Relaxed structures from a DFT study of AlMe2Cl adsorbed on bare 4H-SiC(11-20)

They can include metastable forms and reference structures, such as a clean host or a free molecule. Learned potentials proposed many of the starting structures, and made any amorphous part.

A slab (AlC58ClH6Si56), relaxed in r2SCAN+rVV10 with the first 48 atoms held:
122
Lattice="10.6518 0 0 0 10.0683 0 0 0 30" pbc="T T F"
C 5.322 3.176 5
C 10.648 3.176 5
C 0.009 8.21 5
C 5.334 8.21 5
C 3.58 0.685 5.093
C 8.906 0.686 5.093
C 1.751 5.72 5.093
C 7.077 5.72 5.093
Si 0.177 4.915 5.233
Si 5.503 4.915 5.233
Si 5.154 9.95 5.233
Si 10.48 9.95 5.233
Si 3.742 2.418 5.278
Si 9.068 2.418 5.278
Si 1.589 7.452 5.278
Si 6.915 7.453 5.278
Si 2.654 0.008 6.533
Si 7.98 0.009 6.532
C 0.896 0.635 6.545
C 6.222 0.635 6.545
Si 0.884 2.519 6.497
Si 6.21 2.519 6.497
Si 2.677 5.043 6.533
Si 8.003 5.043 6.533
C 4.435 5.669 6.545
C 9.761 5.669 6.545
Si 4.447 7.553 6.497
Si 9.773 7.553 6.497
C 2.646 3.164 6.559
C 7.971 3.164 6.558
C 2.685 8.198 6.559
C 8.011 8.198 6.559
C 3.536 0.614 8.109
C 8.862 0.615 8.109
Si 3.553 2.506 8.117
Si 8.879 2.507 8.117
C 0.009 3.133 8.095
C 5.335 3.133 8.095
Si 0.018 5.021 8.114
Si 5.344 5.021 8.114
C 1.795 5.648 8.109
C 7.121 5.649 8.109
Si 1.778 7.54 8.117
Si 7.104 7.542 8.118
C 5.322 8.167 8.096
C 10.648 8.167 8.095
Si 5.313 10.055 8.114
Si 10.639 10.055 8.114
C 0.888 0.618 9.643
C 6.212 0.617 9.641
Si 0.886 2.511 9.643
Si 6.209 2.514 9.642
C 2.659 3.145 9.648
C 7.987 3.144 9.642
Si 7.991 5.03 9.645
C 9.771 5.651 9.642
Si 4.445 7.543 9.645
Si 9.776 7.547 9.642
C 7.998 8.177 9.643
Si 2.662 10.06 9.643
Si 7.989 10.063 9.642
Si 2.671 5.033 9.652
C 4.447 5.649 9.654
C 2.668 8.174 9.651
C 3.537 0.613 11.178
C 8.867 0.615 11.175
Si 3.558 2.506 11.172
Si 8.883 2.506 11.167
C 0.015 3.131 11.196
C 5.335 3.135 11.185
Si 0.019 5.018 11.165
Si 5.34 5.024 11.201
C 7.118 5.649 11.179
C 1.792 5.652 11.201
Si 7.1 7.54 11.169
Si 1.782 7.55 11.197
C 0 8.17 11.185
C 5.319 8.162 11.192
Si 5.313 10.049 11.166
Si 10.642 10.056 11.172
Si 7.979 0.003 12.743
C 6.229 0.634 12.72
C 2.653 3.161 12.747
C 7.978 3.167 12.717
C 9.765 5.678 12.722
C 2.676 8.185 12.748
C 8.011 8.194 12.715
Si 2.659 10.066 12.749
C 0.897 0.631 12.751
Si 0.89 2.513 12.796
Si 6.216 2.516 12.771
Si 2.688 5.038 12.75
Si 7.995 5.048 12.753
C 4.442 5.659 12.787
Si 4.446 7.55 12.796
Si 9.773 7.563 12.772
Si 3.782 2.402 14.005
Si 9.054 2.419 14.005
Si 0.139 4.911 14.02
Si 6.936 7.442 14.011
Si 10.458 9.931 14.044
Si 5.177 9.951 14.035
C 3.591 0.67 14.193
C 8.896 0.688 14.188
Si 5.475 4.925 14.198
C 7.088 5.71 14.191
Si 1.674 7.579 14.214
C 5.36 3.145 14.267
C 10.641 3.181 14.297
C 1.746 5.697 14.252
C 5.357 8.216 14.283
C 10.638 8.195 14.257
H 2.665 9.133 15.64
C 2.434 8.093 15.93
Al 2.414 5.838 16.059
Cl 4.597 5.424 16.274
H 3.429 7.799 16.297
H 1.696 8.158 16.735
C 1.506 5.415 17.706
H 0.48 5.796 17.697
H 1.447 4.333 17.848
H 2.009 5.836 18.58

A slab (AlC58ClH6Si56), relaxed in r2SCAN+rVV10 with the first 48 atoms held:
122
Lattice="10.6518 0 0 0 10.0683 0 0 0 30" pbc="T T F"
C 5.322 3.176 5
C 10.648 3.176 5
C 0.009 8.21 5
C 5.334 8.21 5
C 3.58 0.685 5.093
C 8.906 0.686 5.093
C 1.751 5.72 5.093
C 7.077 5.72 5.093
Si 0.177 4.915 5.233
Si 5.503 4.915 5.233
Si 5.154 9.95 5.233
Si 10.48 9.95 5.233
Si 3.742 2.418 5.278
Si 9.068 2.418 5.278
Si 1.589 7.452 5.278
Si 6.915 7.453 5.278
Si 2.654 0.008 6.533
Si 7.98 0.009 6.532
C 0.896 0.635 6.545
C 6.222 0.635 6.545
Si 0.884 2.519 6.497
Si 6.21 2.519 6.497
Si 2.677 5.043 6.533
Si 8.003 5.043 6.533
C 4.435 5.669 6.545
C 9.761 5.669 6.545
Si 4.447 7.553 6.497
Si 9.773 7.553 6.497
C 2.646 3.164 6.559
C 7.971 3.164 6.558
C 2.685 8.198 6.559
C 8.011 8.198 6.559
C 3.536 0.614 8.109
C 8.862 0.615 8.109
Si 3.553 2.506 8.117
Si 8.879 2.507 8.117
C 0.009 3.133 8.095
C 5.335 3.133 8.095
Si 0.018 5.021 8.114
Si 5.344 5.021 8.114
C 1.795 5.648 8.109
C 7.121 5.649 8.109
Si 1.778 7.54 8.117
Si 7.104 7.542 8.118
C 5.322 8.167 8.096
C 10.648 8.167 8.095
Si 5.313 10.055 8.114
Si 10.639 10.055 8.114
C 0.888 0.617 9.643
C 6.213 0.619 9.638
Si 0.885 2.513 9.644
Si 6.208 2.519 9.644
C 2.66 3.143 9.645
C 7.986 3.143 9.643
Si 2.671 5.032 9.649
Si 7.992 5.03 9.646
C 9.771 5.649 9.644
Si 4.442 7.538 9.643
Si 9.776 7.543 9.641
C 7.997 8.178 9.642
Si 2.661 10.062 9.645
Si 7.991 10.065 9.641
C 4.449 5.649 9.652
C 2.669 8.175 9.655
C 3.534 0.613 11.184
C 8.871 0.616 11.172
Si 3.552 2.511 11.175
Si 8.884 2.51 11.169
C 0.015 3.13 11.194
C 5.331 3.137 11.188
Si 0.021 5.02 11.176
Si 5.335 5.027 11.209
C 1.797 5.646 11.186
C 7.115 5.647 11.178
Si 1.776 7.535 11.192
Si 7.105 7.532 11.165
C 5.325 8.172 11.203
C 10.648 8.167 11.188
Si 5.308 10.06 11.155
Si 10.645 10.054 11.173
Si 7.992 0.013 12.738
C 6.238 0.635 12.7
C 2.651 3.16 12.741
C 7.97 3.162 12.722
C 9.756 5.664 12.735
Si 4.425 7.522 12.744
C 8.004 8.205 12.703
C 0.897 0.628 12.754
Si 0.888 2.515 12.799
Si 6.203 2.535 12.781
Si 2.677 5.05 12.776
Si 7.995 5.043 12.754
C 4.448 5.657 12.773
Si 9.77 7.547 12.773
C 2.676 8.186 12.767
Si 2.654 10.064 12.761
Si 3.772 2.422 14.011
Si 9.062 2.417 14.002
Si 0.181 4.917 14.044
Si 7.001 7.435 14.022
Si 10.459 9.933 14.049
Si 5.186 10.029 14.013
Si 1.599 7.475 14.13
C 3.594 0.679 14.204
C 8.891 0.682 14.195
C 1.747 5.708 14.218
C 7.062 5.715 14.17
C 5.353 3.152 14.281
C 10.641 3.173 14.285
Si 5.401 4.963 14.311
C 5.37 8.241 14.333
C 10.625 8.196 14.264
H 3.629 6.035 15.825
C 4.609 5.538 15.953
Al 4.607 7.858 16.09
Cl 2.43 8.26 16.21
H 4.317 4.67 16.55
H 5.357 6.019 16.608
H 6.529 8.133 17.744
C 5.469 8.404 17.73
H 5.414 9.491 17.84
H 5.001 7.967 18.616

A slab (AlC58ClH6Si56), relaxed in r2SCAN+rVV10 with the first 48 atoms held:
122
Lattice="10.6518 0 0 0 10.0683 0 0 0 30" pbc="T T F"
C 5.322 3.176 5
C 10.648 3.176 5
C 0.009 8.21 5
C 5.334 8.21 5
C 3.58 0.685 5.093
C 8.906 0.686 5.093
C 1.751 5.72 5.093
C 7.077 5.72 5.093
Si 0.177 4.915 5.233
Si 5.503 4.915 5.233
Si 5.154 9.95 5.233
Si 10.48 9.95 5.233
Si 3.742 2.418 5.278
Si 9.068 2.418 5.278
Si 1.589 7.452 5.278
Si 6.915 7.453 5.278
Si 2.654 0.008 6.533
Si 7.98 0.009 6.532
C 0.896 0.635 6.545
C 6.222 0.635 6.545
Si 0.884 2.519 6.497
Si 6.21 2.519 6.497
Si 2.677 5.043 6.533
Si 8.003 5.043 6.533
C 4.435 5.669 6.545
C 9.761 5.669 6.545
Si 4.447 7.553 6.497
Si 9.773 7.553 6.497
C 2.646 3.164 6.559
C 7.971 3.164 6.558
C 2.685 8.198 6.559
C 8.011 8.198 6.559
C 3.536 0.614 8.109
C 8.862 0.615 8.109
Si 3.553 2.506 8.117
Si 8.879 2.507 8.117
C 0.009 3.133 8.095
C 5.335 3.133 8.095
Si 0.018 5.021 8.114
Si 5.344 5.021 8.114
C 1.795 5.648 8.109
C 7.121 5.649 8.109
Si 1.778 7.54 8.117
Si 7.104 7.542 8.118
C 5.322 8.167 8.096
C 10.648 8.167 8.095
Si 5.313 10.055 8.114
Si 10.639 10.055 8.114
C 0.887 0.616 9.644
Si 0.885 2.51 9.642
Si 6.21 2.504 9.644
C 2.662 3.143 9.645
C 7.985 3.144 9.649
Si 2.667 5.03 9.642
Si 7.994 5.031 9.644
C 4.444 5.653 9.639
C 9.77 5.651 9.644
Si 9.773 7.547 9.645
Si 4.449 7.553 9.645
C 2.67 8.177 9.643
C 7.998 8.177 9.646
Si 2.667 10.064 9.646
Si 7.985 10.065 9.646
C 6.208 0.614 9.652
C 3.542 0.614 11.178
C 8.862 0.61 11.182
Si 3.551 2.498 11.173
Si 8.884 2.499 11.171
C 0.011 3.133 11.192
C 5.33 3.137 11.204
Si 0.015 5.022 11.174
Si 5.345 5.025 11.159
C 1.789 5.65 11.174
C 7.12 5.649 11.182
Si 1.777 7.544 11.172
Si 7.101 7.546 11.175
C 5.324 8.171 11.188
C 10.645 8.165 11.196
Si 5.322 10.061 11.212
Si 10.64 10.054 11.175
C 0.907 0.633 12.737
C 2.655 3.171 12.721
C 7.971 3.16 12.739
Si 2.667 5.047 12.745
C 4.422 5.67 12.707
C 9.757 5.667 12.75
C 2.688 8.198 12.724
C 8.004 8.192 12.744
Si 2.672 0.012 12.758
Si 7.967 0.009 12.761
C 6.207 0.621 12.774
Si 0.894 2.515 12.783
Si 6.223 2.487 12.752
Si 8 5.038 12.758
Si 4.456 7.569 12.786
Si 9.768 7.553 12.798
Si 3.671 2.403 14.049
Si 9.095 2.416 13.999
Si 5.476 4.984 14.017
Si 6.884 7.449 14.018
Si 1.599 7.456 14.008
Si 10.493 9.948 14.047
Si 0.185 4.916 14.054
C 3.599 0.681 14.17
C 8.922 0.687 14.189
C 1.757 5.721 14.192
C 7.072 5.704 14.211
C 0.015 3.176 14.279
C 5.31 3.2 14.328
C 0.015 8.209 14.289
C 5.309 8.185 14.28
Si 5.262 10 14.335
H 7.018 1.021 15.833
C 6.051 0.511 15.965
Al 6.054 2.923 16.148
H 8.708 2.849 16.428
H 5.298 1.029 16.586
H 6.317 9.721 16.588
H 7.983 4.402 16.834
C 7.818 3.321 16.857
Cl 4.473 3.402 17.495
H 7.807 3.009 17.908

A slab (AlC58ClH6Si56), relaxed in r2SCAN+rVV10 with the first 48 atoms held:
122
Lattice="10.6518 0 0 0 10.0683 0 0 0 30" pbc="T T F"
C 5.322 3.176 5
C 10.648 3.176 5
C 0.009 8.21 5
C 5.334 8.21 5
C 3.58 0.685 5.093
C 8.906 0.686 5.093
C 1.751 5.72 5.093
C 7.077 5.72 5.093
Si 0.177 4.915 5.233
Si 5.503 4.915 5.233
Si 5.154 9.95 5.233
Si 10.48 9.95 5.233
Si 3.742 2.418 5.278
Si 9.068 2.418 5.278
Si 1.589 7.452 5.278
Si 6.915 7.453 5.278
Si 2.654 0.008 6.533
Si 7.98 0.009 6.532
C 0.896 0.635 6.545
C 6.222 0.635 6.545
Si 0.884 2.519 6.497
Si 6.21 2.519 6.497
Si 2.677 5.043 6.533
Si 8.003 5.043 6.533
C 4.435 5.669 6.545
C 9.761 5.669 6.545
Si 4.447 7.553 6.497
Si 9.773 7.553 6.497
C 2.646 3.164 6.559
C 7.971 3.164 6.558
C 2.685 8.198 6.559
C 8.011 8.198 6.559
C 3.536 0.614 8.109
C 8.862 0.615 8.109
Si 3.553 2.506 8.117
Si 8.879 2.507 8.117
C 0.009 3.133 8.095
C 5.335 3.133 8.095
Si 0.018 5.021 8.114
Si 5.344 5.021 8.114
C 1.795 5.648 8.109
C 7.121 5.649 8.109
Si 1.778 7.54 8.117
Si 7.104 7.542 8.118
C 5.322 8.167 8.096
C 10.648 8.167 8.095
Si 5.313 10.055 8.114
Si 10.639 10.055 8.114
C 0.886 0.619 9.644
C 6.213 0.617 9.644
Si 0.887 2.515 9.645
Si 6.207 2.511 9.643
C 7.985 3.144 9.642
Si 2.664 5.03 9.648
Si 7.997 5.033 9.643
C 9.774 5.647 9.65
C 4.442 5.651 9.643
Si 4.446 7.545 9.644
Si 9.776 7.54 9.643
C 2.671 8.178 9.643
C 8 8.177 9.644
Si 2.665 10.065 9.646
Si 7.988 10.062 9.642
C 2.663 3.142 9.653
C 3.54 0.617 11.18
C 8.863 0.612 11.18
Si 3.557 2.509 11.19
Si 8.88 2.504 11.162
C 0.003 3.142 11.2
C 5.339 3.134 11.191
Si 0.011 5.037 11.207
Si 5.339 5.023 11.175
C 1.791 5.647 11.18
C 7.116 5.649 11.175
Si 1.782 7.539 11.175
Si 7.102 7.54 11.168
C 5.323 8.166 11.191
C 10.649 8.162 11.193
Si 10.639 10.047 11.167
Si 5.313 10.054 11.174
C 0.907 0.642 12.73
C 6.22 0.634 12.746
Si 0.907 2.521 12.741
C 7.98 3.17 12.715
Si 8.005 5.056 12.748
C 4.425 5.664 12.742
C 2.693 8.203 12.72
C 8.011 8.195 12.728
Si 7.971 10.066 12.747
Si 2.671 0.011 12.761
Si 6.209 2.518 12.784
C 2.656 3.161 12.758
Si 2.656 5.05 12.767
C 9.762 5.653 12.758
Si 4.447 7.548 12.789
Si 9.772 7.537 12.787
Si 9.036 2.407 13.986
Si 5.5 4.905 14.042
Si 1.624 7.451 14.022
Si 6.904 7.452 14.001
Si 10.492 9.929 14.018
Si 3.717 2.441 14.116
Si 5.134 9.952 14.053
C 3.564 0.677 14.218
C 8.923 0.684 14.181
C 1.727 5.722 14.174
C 7.066 5.721 14.185
C 0.007 3.175 14.287
C 5.342 3.165 14.274
Si 0.03 5.082 14.321
C 0.026 8.21 14.269
C 5.33 8.212 14.286
Al 0.694 2.76 16.029
C 9.929 5.434 16.01
H 8.958 4.957 16.155
H 9.821 6.506 16.181
Cl 2.819 3.191 16.267
H 10.622 5.08 16.795
H 9.43 2.068 17.542
C 10.518 1.987 17.585
H 0.11 0.923 17.658
H 0.216 2.462 18.504
